Relaxed surfaces of ScHf5N3 (C2/m)

Miller indices refer to the conventional cell with roughly a = 10.0 Å, b = 7.5 Å, c = 8.2 Å, beta = 116.0°. A slab's termination, or an adsorbate's site, needn't be the most stable one. Unless it was free, the lattice is the bulk crystal's, which may come from another functional.

A (10-1) slab with CO added as an adsorbate (1 C, 30 Hf, 18 N, 1 O and 6 Sc atoms), relaxed in RPBE with the first 33 atoms held:
56
Lattice="7.5915 0 0 0 9.8634 0 0 0 25.7631" pbc="T T F"
Sc 0 8.194 6.322
Hf 0 1.646 6.448
Hf 0 4.942 6.414
N 3.796 4.931 7.731
N 3.796 8.216 7.721
N 0 0.004 7.84
Hf 2.267 -0.001 7.821
Hf 5.324 -0.001 7.821
N 3.796 1.649 7.762
Hf 2.266 3.3 7.799
Hf 5.325 3.3 7.799
N 0 6.57 7.838
Hf 2.272 6.562 7.805
Hf 5.319 6.562 7.805
N 0 3.286 7.865
Sc 0 1.655 9.396
Hf 0 4.934 9.388
Hf 0 8.199 9.362
Hf 3.796 1.634 10.07
Sc 3.796 4.91 10.082
Hf 3.796 8.247 10.067
Hf 1.552 0.019 11.636
Hf 6.039 0.019 11.636
N 0 1.639 11.632
Hf 1.552 3.258 11.627
N 3.796 3.28 11.626
Hf 6.039 3.258 11.627
N 0 4.916 11.623
Hf 1.562 6.57 11.632
N 3.796 6.57 11.632
Hf 6.03 6.57 11.632
N 0 8.224 11.64
N 3.796 9.86 11.637
Hf 3.79 1.65 13.177
Hf 3.793 4.91 13.178
Sc 3.789 8.219 13.186
Sc 0.012 1.643 13.884
Hf 0.014 4.946 13.896
Hf 0.011 8.188 13.887
N 7.531 9.859 15.348
Hf 2.28 3.299 15.413
Hf 5.34 3.287 15.421
Hf 2.284 6.562 15.436
Hf 5.332 6.571 15.437
Hf 5.304 9.841 15.436
N 3.814 1.659 15.46
N 0.008 3.273 15.453
N 3.8 4.922 15.521
N 0.007 6.572 15.459
N 3.82 8.178 15.508
Hf 2.239 9.838 15.575
Hf 0.005 1.548 16.907
Sc 0.004 4.947 16.933
Hf 0.008 8.278 16.931
C 1.594 9.86 17.582
O 0.513 9.859 18.431

A (001) slab with O added as an adsorbate (20 Hf, 12 N, 1 O and 4 Sc atoms), relaxed in RPBE with the first 18 atoms held:
37
Lattice="6.3105 0 0 -1.7443 6.0647 0 0 0 28.9263" pbc="T T F"
N 3.849 1.853 6.707
Sc -1.143 5.612 7.309
N 0.577 4.317 7.379
Hf -0.708 2.498 7.597
Hf 1.97 6.055 7.597
Hf 2.385 2.956 7.693
N 5.515 0.599 8.721
Hf 0.55 4.337 9.79
Hf 0.996 1.194 9.95
N 2.357 2.977 9.966
Hf 3.694 4.778 9.95
Sc 4.141 1.633 10.192
N -0.815 5.365 11.203
Hf 2.249 3.058 12.213
N 4.071 1.686 12.46
Hf -0.896 3.471 12.46
Hf 0.983 5.966 12.46
Hf 5.892 0.315 12.708
N 0.902 4.072 13.721
Sc 4 1.74 14.716
N 5.789 0.392 14.956
Hf 0.84 2.183 14.958
Hf 2.701 4.654 14.958
Hf -0.47 5.105 15.176
N 2.622 2.777 16.175
Hf 5.709 0.453 17.242
Hf 2.535 0.904 17.445
Hf 4.398 3.379 17.445
N -0.568 5.179 17.437
Sc 1.254 3.807 17.658
N 4.332 1.49 18.576
Hf -0.605 5.207 19.613
Hf -0.235 2.119 19.931
Hf 2.464 5.705 19.931
Hf 2.987 2.502 20.106
N 1.191 3.855 20.067
O 4.456 1.397 21.146

A (001) slab with O added as an adsorbate (20 Hf, 12 N, 1 O and 4 Sc atoms), relaxed in RPBE with the first 18 atoms held:
37
Lattice="6.3105 0 0 -1.7443 6.0647 0 0 0 28.9263" pbc="T T F"
N 3.849 1.853 6.707
Sc -1.143 5.612 7.309
N 0.577 4.317 7.379
Hf -0.708 2.498 7.597
Hf 1.97 6.055 7.597
Hf 2.385 2.956 7.693
N 5.515 0.599 8.721
Hf 0.55 4.337 9.79
Hf 0.996 1.194 9.95
N 2.357 2.977 9.966
Hf 3.694 4.778 9.95
Sc 4.141 1.633 10.192
N -0.815 5.365 11.203
Hf 2.249 3.058 12.213
N 4.071 1.686 12.46
Hf -0.896 3.471 12.46
Hf 0.983 5.966 12.46
Hf 5.892 0.315 12.708
N 0.897 4.076 13.719
Sc 3.993 1.745 14.726
Hf 0.843 2.181 14.948
Hf 2.703 4.652 14.948
N 5.789 0.393 14.951
Hf -0.468 5.104 15.177
N 2.616 2.782 16.174
Hf 5.695 0.463 17.171
Hf 2.53 0.903 17.449
Hf 4.399 3.384 17.449
N -0.562 5.175 17.471
Sc 1.248 3.813 17.652
N 4.37 1.462 18.67
Hf -0.612 5.211 19.711
Hf -0.177 2.09 19.882
Hf 2.508 5.659 19.883
Hf 2.965 2.521 20.006
N 1.194 3.854 20.063
O 6.033 0.21 20.844

A (001) slab with O added as an adsorbate (20 Hf, 12 N, 1 O and 4 Sc atoms), relaxed in RPBE with the first 18 atoms held:
37
Lattice="6.3105 0 0 -1.7443 6.0647 0 0 0 28.9263" pbc="T T F"
N 3.849 1.853 6.707
Sc -1.143 5.612 7.309
N 0.577 4.317 7.379
Hf -0.708 2.498 7.597
Hf 1.97 6.055 7.597
Hf 2.385 2.956 7.693
N 5.515 0.599 8.721
Hf 0.55 4.337 9.79
Hf 0.996 1.194 9.95
N 2.357 2.977 9.966
Hf 3.694 4.778 9.95
Sc 4.141 1.633 10.192
N -0.815 5.365 11.203
Hf 2.249 3.058 12.213
N 4.071 1.686 12.46
Hf -0.896 3.471 12.46
Hf 0.983 5.966 12.46
Hf 5.892 0.315 12.708
N 0.905 4.073 13.721
Sc 4.024 1.77 14.726
Hf 0.859 2.158 14.942
N 5.793 0.391 14.957
Hf 2.673 4.674 14.98
Hf -0.499 5.067 15.172
N 2.62 2.78 16.177
Hf 5.762 0.523 17.243
Hf 2.594 0.815 17.362
N -0.576 5.147 17.44
Hf 4.302 3.396 17.506
Sc 1.153 3.694 17.641
N 4.314 1.49 18.665
Hf -0.542 5.394 19.685
Hf 2.511 5.481 19.662
Hf -0.326 2.13 20.013
N 1.115 3.825 19.989
Hf 2.75 2.238 20.095
O 1.223 1.045 20.903

A (10-1) slab with O added as an adsorbate (30 Hf, 18 N, 1 O and 6 Sc atoms), relaxed in RPBE with the first 33 atoms held:
55
Lattice="7.5915 0 0 0 9.8634 0 0 0 25.7631" pbc="T T F"
Sc 0 8.194 6.322
Hf 0 1.646 6.448
Hf 0 4.942 6.414
N 3.796 4.931 7.731
N 3.796 8.216 7.721
N 0 0.004 7.84
Hf 2.267 -0.001 7.821
Hf 5.324 -0.001 7.821
N 3.796 1.649 7.762
Hf 2.266 3.3 7.799
Hf 5.325 3.3 7.799
N 0 6.57 7.838
Hf 2.272 6.562 7.805
Hf 5.319 6.562 7.805
N 0 3.286 7.865
Sc 0 1.655 9.396
Hf 0 4.934 9.388
Hf 0 8.199 9.362
Hf 3.796 1.634 10.07
Sc 3.796 4.91 10.082
Hf 3.796 8.247 10.067
Hf 1.552 0.019 11.636
Hf 6.039 0.019 11.636
N 0 1.639 11.632
Hf 1.552 3.258 11.627
N 3.796 3.28 11.626
Hf 6.039 3.258 11.627
N 0 4.916 11.623
Hf 1.562 6.57 11.632
N 3.796 6.57 11.632
Hf 6.03 6.57 11.632
N 0 8.224 11.64
N 3.796 9.86 11.637
Hf 3.796 1.638 13.185
Hf 3.796 4.908 13.193
Sc 3.796 8.225 13.184
Sc 0.001 1.633 13.889
Hf 0 4.943 13.882
Hf 0.001 8.19 13.885
N 0.001 3.294 15.432
Hf 2.262 3.277 15.445
Hf 5.331 3.276 15.445
N 0.001 6.552 15.442
Hf 2.292 9.839 15.372
Hf 5.301 9.839 15.37
N 0.001 9.854 15.409
N 3.796 1.644 15.485
N 3.797 4.924 15.546
Hf 2.267 6.584 15.46
Hf 5.327 6.584 15.46
N 3.796 8.204 15.518
Hf 0 1.514 16.95
Sc 0.001 4.95 16.919
Hf 0 8.32 16.963
O 7.583 9.858 18.244

A (10-1) slab with O added as an adsorbate (30 Hf, 18 N, 1 O and 6 Sc atoms), relaxed in RPBE with the first 33 atoms held:
55
Lattice="7.5915 0 0 0 9.8634 0 0 0 25.7631" pbc="T T F"
Sc 0 8.194 6.322
Hf 0 1.646 6.448
Hf 0 4.942 6.414
N 3.796 4.931 7.731
N 3.796 8.216 7.721
N 0 0.004 7.84
Hf 2.267 -0.001 7.821
Hf 5.324 -0.001 7.821
N 3.796 1.649 7.762
Hf 2.266 3.3 7.799
Hf 5.325 3.3 7.799
N 0 6.57 7.838
Hf 2.272 6.562 7.805
Hf 5.319 6.562 7.805
N 0 3.286 7.865
Sc 0 1.655 9.396
Hf 0 4.934 9.388
Hf 0 8.199 9.362
Hf 3.796 1.634 10.07
Sc 3.796 4.91 10.082
Hf 3.796 8.247 10.067
Hf 1.552 0.019 11.636
Hf 6.039 0.019 11.636
N 0 1.639 11.632
Hf 1.552 3.258 11.627
N 3.796 3.28 11.626
Hf 6.039 3.258 11.627
N 0 4.916 11.623
Hf 1.562 6.57 11.632
N 3.796 6.57 11.632
Hf 6.03 6.57 11.632
N 0 8.224 11.64
N 3.796 9.86 11.637
Hf 3.796 1.652 13.186
Hf 3.796 4.901 13.185
Sc 3.796 8.221 13.195
Sc 0 1.603 13.894
Hf 0 4.959 13.905
Hf 0 8.2 13.855
N 0 3.291 15.416
Hf 2.286 3.276 15.365
Hf 5.305 3.276 15.365
N 0 9.832 15.421
N 3.796 1.618 15.485
N 0 6.571 15.462
Hf 2.269 6.585 15.454
Hf 5.323 6.585 15.454
N 3.796 8.216 15.533
Hf 2.26 9.845 15.466
Hf 5.331 9.845 15.466
N 3.796 4.929 15.553
Hf 0 8.207 16.846
Hf 0 1.766 16.965
Sc 0 4.813 17.094
O 0 3.243 18.256

A (10-1) slab with N added as an adsorbate (20 Hf, 13 N and 4 Sc atoms), relaxed in RPBE with the first 18 atoms held:
37
Lattice="7.5915 0 0 0 9.8634 0 0 0 21.946" pbc="T T F"
Sc 0 8.196 6.331
Hf 0 1.647 6.438
Hf 0 4.936 6.408
N 3.796 4.929 7.73
N 3.796 8.217 7.734
Hf 2.265 0.006 7.824
Hf 5.327 0.006 7.824
N 3.796 1.648 7.757
Hf 2.26 3.299 7.784
Hf 5.331 3.299 7.784
N 0 6.579 7.846
Hf 2.273 6.554 7.813
Hf 5.318 6.554 7.813
N 0 9.846 7.845
N 0 3.293 7.874
Sc 0 1.66 9.364
Hf 0 4.937 9.376
Hf 0 8.187 9.379
Hf 3.788 1.608 10.082
Sc 3.785 4.944 10.055
Hf 3.814 8.225 10.059
N 3.846 3.288 11.434
Hf 6.087 0.006 11.628
Hf 1.55 6.579 11.582
N 3.819 6.586 11.595
Hf 6.079 6.563 11.619
N 3.816 9.837 11.6
Hf 1.541 9.858 11.595
N 7.583 1.633 11.739
Hf 6.047 3.266 11.678
N 7.586 4.915 11.709
N 7.585 8.212 11.715
Hf 1.544 3.262 11.801
Hf 3.705 1.678 13.137
Hf 3.712 4.854 13.106
Sc 3.767 8.225 13.103
N 2.577 3.276 13.728

A (10-1) slab with N added as an adsorbate (20 Hf, 13 N and 4 Sc atoms), relaxed in RPBE with the first 18 atoms held:
37
Lattice="7.5915 0 0 0 9.8634 0 0 0 21.946" pbc="T T F"
Sc 0 8.196 6.331
Hf 0 1.647 6.438
Hf 0 4.936 6.408
N 3.796 4.929 7.73
N 3.796 8.217 7.734
Hf 2.265 0.006 7.824
Hf 5.327 0.006 7.824
N 3.796 1.648 7.757
Hf 2.26 3.299 7.784
Hf 5.331 3.299 7.784
N 0 6.579 7.846
Hf 2.273 6.554 7.813
Hf 5.318 6.554 7.813
N 0 9.846 7.845
N 0 3.293 7.874
Sc 0 1.66 9.364
Hf 0 4.937 9.376
Hf 0 8.187 9.379
Hf 3.8 1.631 10.042
Sc 3.773 4.888 10.057
Hf 3.769 8.25 10.092
N 3.867 6.568 11.46
Hf 1.524 0.042 11.587
Hf 6.065 0.022 11.612
Hf 1.546 3.251 11.606
N 3.812 3.278 11.575
Hf 6.062 3.257 11.641
Hf 6.059 6.558 11.627
N 3.798 9.848 11.625
N 7.581 1.642 11.694
N 7.579 4.918 11.707
N 7.573 8.221 11.742
Hf 1.539 6.574 11.799
Hf 3.777 1.637 13.027
Hf 3.696 5.009 13.127
Sc 3.712 8.118 13.23
N 2.492 6.541 13.699

A (10-1) slab (20 Hf, 12 N and 4 Sc atoms), relaxed in RPBE with the first 18 atoms held:
36
Lattice="7.5915 0 0 0 9.8634 0 0 0 21.946" pbc="T T F"
Sc 0 8.196 6.331
Hf 0 1.647 6.438
Hf 0 4.936 6.408
N 3.796 4.929 7.73
N 3.796 8.217 7.734
Hf 2.265 0.006 7.824
Hf 5.327 0.006 7.824
N 3.796 1.648 7.757
Hf 2.26 3.299 7.784
Hf 5.331 3.299 7.784
N 0 6.579 7.846
Hf 2.273 6.554 7.813
Hf 5.318 6.554 7.813
N 0 9.846 7.845
N 0 3.293 7.874
Sc 0 1.66 9.364
Hf 0 4.937 9.376
Hf 0 8.187 9.379
Sc 3.797 4.914 10.031
Hf 3.796 1.631 10.059
Hf 3.796 8.229 10.08
Hf 1.523 0.013 11.628
Hf 6.07 0.013 11.629
N 3.797 3.282 11.554
Hf 1.529 6.563 11.617
N 3.797 6.574 11.596
Hf 6.063 6.563 11.617
N 3.797 9.852 11.598
N 0.001 1.638 11.713
Hf 1.536 3.267 11.651
Hf 6.058 3.267 11.651
N 0 4.92 11.686
N 0.001 8.215 11.71
Hf 3.796 1.634 13.029
Hf 3.797 4.917 12.987
Sc 3.797 8.235 13.122

A (001) slab (10 Hf, 6 N and 2 Sc atoms), relaxed in RPBE with the first 11 atoms held:
18
Lattice="6.3105 0 0 -1.7443 6.0647 0 0 0 21.4581" pbc="T T F"
Hf 2.989 2.501 6.388
N 1.225 3.829 6.353
Hf -0.155 2.098 6.613
Hf 2.507 5.634 6.613
Hf -0.602 5.205 6.777
N 4.337 1.486 7.784
Sc 1.234 3.822 8.767
Hf 2.531 0.902 9.008
Hf 4.399 3.383 9.008
N -0.551 5.166 8.992
Hf 5.702 0.458 9.208
N 2.61 2.787 10.281
Hf -0.535 5.154 11.282
Hf 0.811 2.177 11.383
Hf 2.698 4.684 11.383
N 5.721 0.444 11.611
Sc 4.005 1.736 11.674
N 0.931 4.05 12.249

A (001) slab with N added as an adsorbate (10 Hf, 7 N and 2 Sc atoms), relaxed in RPBE with the first 7 atoms held:
19
Lattice="6.3105 0 0 -1.7443 6.0647 0 0 0 21.4581" pbc="T T F"
N 0.942 4.042 6.723
Sc 4.006 1.735 7.292
N 5.723 0.442 7.351
Hf 0.818 2.172 7.59
Hf 2.705 4.679 7.59
Hf -0.531 5.151 7.682
N 2.617 2.781 8.726
Hf 5.747 0.527 9.803
Hf 2.594 0.826 9.849
N -0.532 5.156 9.937
Hf 4.33 3.44 10.029
Sc 1.176 3.68 10.238
N 4.284 1.373 11.225
Hf -0.53 5.273 12.206
Hf 2.657 5.368 12.307
Hf -0.437 2.217 12.497
Hf 2.791 2.283 12.566
N 1.13 3.76 12.599
N 4.284 3.811 12.686

A (001) slab (10 Hf, 6 N and 2 Sc atoms), relaxed in RPBE with the first 7 atoms held:
18
Lattice="6.3105 0 0 -1.7443 6.0647 0 0 0 21.4581" pbc="T T F"
N 0.942 4.042 6.723
Sc 4.006 1.735 7.292
N 5.723 0.442 7.351
Hf 0.818 2.172 7.59
Hf 2.705 4.679 7.59
Hf -0.531 5.151 7.682
N 2.617 2.781 8.726
Hf 5.713 0.451 9.796
N -0.534 5.154 9.92
Hf 2.541 0.876 9.952
Hf 4.425 3.382 9.954
Sc 1.268 3.796 10.258
N 4.342 1.482 11.191
Hf -0.593 5.2 12.178
Hf -0.15 2.093 12.37
Hf 2.517 5.627 12.369
Hf 3.006 2.483 12.59
N 1.242 3.816 12.637
